Relaxed structures from a DFT study of rock-salt MgO with 1 Be for Mg in 16 formula units; (111) film at +1% biaxial strain

They can include metastable forms, forms that only their symmetry keeps from distorting, and reference structures, such as a clean host or a free molecule. Many lattices were held, and may come from another functional. Learned potentials proposed many of the starting structures, and made any amorphous part.

A crystal, started in the rock salt structure (BeMg15O16), relaxed in PBEsol while clamped as a (111) film:
{"group": "Cm", "cell": {"a": 8.44, "b": 11.968, "c": 7.239, "beta": 124.65}, "sites": [["Be", "2a", 0.1711, 0, 0.6715], ["Mg", "2a", 0.2525, 0.5, 0.7509], ["Mg", "2a", 0.4959, 0, 0.2394], ["Mg", "2a", 0.4979, 0.5, 0.2417], ["Mg", "4b", 0.0021, 0.2496, 0.252], ["Mg", "4b", 0.1187, 0.3778, 0.9959], ["Mg", "4b", 0.134, 0.1257, 0.0028], ["Mg", "4b", 0.2558, 0.2476, 0.759], ["Mg", "4b", 0.37, 0.3721, 0.4974], ["Mg", "4b", 0.3813, 0.1216, 0.5079], ["O", "2a", 0.0112, 0.5, 0.7514], ["O", "2a", 0.016, 0, 0.7442], ["O", "2a", 0.2511, 0.5, 0.2508], ["O", "2a", 0.2524, 0, 0.2511], ["O", "4b", 0.0021, 0.2503, 0.7518], ["O", "4b", 0.1302, 0.1137, 0.516], ["O", "4b", 0.1307, 0.3731, 0.5052], ["O", "4b", 0.2547, 0.249, 0.2572], ["O", "4b", 0.3811, 0.1297, 0.0099], ["O", "4b", 0.3818, 0.3759, 0.0036]]}

A crystal, started in the rock salt structure (BeMg15O16), relaxed in r2SCAN+rVV10 while clamped as a (111) film:
{"group": "Cm", "cell": {"a": 8.396, "b": 11.903, "c": 7.201, "beta": 124.64}, "sites": [["Be", "2a", 0.1687, 0, 0.6691], ["Mg", "2a", 0.2528, 0.5, 0.7509], ["Mg", "2a", 0.4961, 0, 0.2396], ["Mg", "2a", 0.4979, 0.5, 0.2412], ["Mg", "4b", 0.0022, 0.2495, 0.2523], ["Mg", "4b", 0.1189, 0.3778, 0.9961], ["Mg", "4b", 0.1342, 0.1257, 0.003], ["Mg", "4b", 0.256, 0.2476, 0.7593], ["Mg", "4b", 0.3697, 0.3719, 0.4973], ["Mg", "4b", 0.3816, 0.1216, 0.5081], ["O", "2a", 0.0118, 0.5, 0.7515], ["O", "2a", 0.0153, 0, 0.744], ["O", "2a", 0.2513, 0.5, 0.251], ["O", "2a", 0.2525, 0, 0.2512], ["O", "4b", 0.0022, 0.2503, 0.7519], ["O", "4b", 0.1298, 0.1139, 0.5153], ["O", "4b", 0.1308, 0.373, 0.5053], ["O", "4b", 0.2547, 0.249, 0.2572], ["O", "4b", 0.3814, 0.1299, 0.0105], ["O", "4b", 0.3819, 0.3759, 0.0036]]}

A crystal, started in the rock salt structure (BeMg15O16), relaxed in LDA while clamped as a (111) film:
{"group": "Cm", "cell": {"a": 8.338, "b": 11.826, "c": 7.151, "beta": 124.68}, "sites": [["Be", "2a", 0.1756, 0, 0.6761], ["Mg", "2a", 0.2526, 0.5, 0.7509], ["Mg", "2a", 0.4962, 0, 0.24], ["Mg", "2a", 0.4983, 0.5, 0.2427], ["Mg", "4b", 0.0021, 0.2495, 0.2521], ["Mg", "4b", 0.1191, 0.3776, 0.9961], ["Mg", "4b", 0.1335, 0.1255, 0.0025], ["Mg", "4b", 0.2554, 0.2477, 0.7583], ["Mg", "4b", 0.3708, 0.3725, 0.4977], ["Mg", "4b", 0.3808, 0.1218, 0.5075], ["O", "2a", 0.0101, 0.5, 0.7512], ["O", "2a", 0.0159, 0, 0.7448], ["O", "2a", 0.2515, 0.5, 0.2512], ["O", "2a", 0.2521, 0, 0.2511], ["O", "4b", 0.002, 0.2502, 0.7515], ["O", "4b", 0.1303, 0.3732, 0.5048], ["O", "4b", 0.1305, 0.114, 0.5159], ["O", "4b", 0.2544, 0.2491, 0.2566], ["O", "4b", 0.3804, 0.1291, 0.0087], ["O", "4b", 0.3813, 0.3759, 0.0033]]}
